Relaxed surfaces of GaSbO4 (I41md)

Miller indices refer to the conventional cell with roughly a = 6.5 Å, c = 6.1 Å. A slab's termination, or an adsorbate's site, needn't be the most stable one. Unless it was free, the lattice is the bulk crystal's, which may come from another functional.

A (100) slab (8 Ga, 32 O and 8 Sb atoms), relaxed in r2SCAN+rVV10:
48
Lattice="6.0856 0 0 0 6.4889 0 0 0 26.583" pbc="T T F"
O 4.561 0 7.019
O 1.556 0 7.097
Ga 6.074 0 8.116
Sb 3.088 0 8.219
O 0.022 2.014 8.273
O 3.061 2.055 8.3
O 3.061 4.434 8.3
O 0.022 4.475 8.273
Ga 1.506 3.244 8.6
Sb 4.624 3.244 8.561
O 1.555 0 9.617
O 4.556 0 9.599
O 1.521 3.244 10.461
O 4.601 3.244 10.489
Ga 4.539 0 11.524
Sb 1.587 0 11.563
O 0.021 1.255 11.649
O 0.021 5.234 11.649
O 3.058 1.296 11.659
O 3.058 5.193 11.659
Sb 0.064 3.244 11.787
Ga 3.019 3.244 11.784
O 1.541 3.244 13.033
O 4.582 3.244 12.986
O 4.584 0 13.55
O 1.539 0 13.597
Sb 3.107 0 14.796
Ga 6.061 0 14.799
O 0.015 1.949 14.924
O 3.064 1.989 14.934
O 0.015 4.54 14.924
O 3.064 4.5 14.934
Sb 4.63 3.244 15.02
Ga 1.496 3.244 15.059
O 1.558 0 16.094
O 4.564 0 16.122
O 1.513 3.244 16.984
O 4.597 3.244 16.966
Sb 1.581 0 18.022
Ga 4.549 0 17.983
O 0.018 1.189 18.283
O 3.065 1.231 18.31
O 0.018 5.3 18.283
O 3.065 5.258 18.31
Sb 0.045 3.244 18.363
Ga 3.031 3.244 18.467
O 4.599 3.244 19.486
O 1.518 3.244 19.564

A (110) slab (6 Ga, 24 O and 6 Sb atoms), relaxed in r2SCAN+rVV10:
36
Lattice="5.5056 0 0 -2.1423 5.0717 0 0 0 27.5679" pbc="T T F"
O 0.277 1.6 7.035
O 1.887 4.197 7.016
Sb 5.405 0.002 8.023
Ga 1.547 2.623 8.018
O 3.361 3.244 8.818
O 1.644 0.709 8.86
O 4.33 0.746 9.495
O 0.548 3.284 9.482
Ga -1.088 2.577 10.321
Sb 0.546 5.044 10.35
O 2.811 1.775 11.199
O -1.041 4.317 11.227
O 0.04 1.787 11.737
O 1.732 4.304 11.777
Ga -0.013 0.041 12.636
Sb 1.617 2.506 12.634
O 1.581 0.769 13.524
O 3.221 3.311 13.507
O 4.334 0.769 14.044
O 0.468 3.311 14.061
Ga 2.74 0.041 14.932
Sb 4.37 2.506 14.934
O 2.793 1.787 15.83
O -1.02 4.304 15.79
O 1.712 4.317 16.341
O 0.058 1.775 16.368
Ga 1.665 2.577 17.247
Sb 3.299 5.044 17.218
O 1.578 0.746 18.073
O 3.3 3.284 18.086
O 4.397 0.709 18.708
O 0.608 3.244 18.75
Sb 2.652 0.002 19.545
Ga 4.3 2.623 19.55
O 3.03 1.6 20.533
O -0.865 4.197 20.552
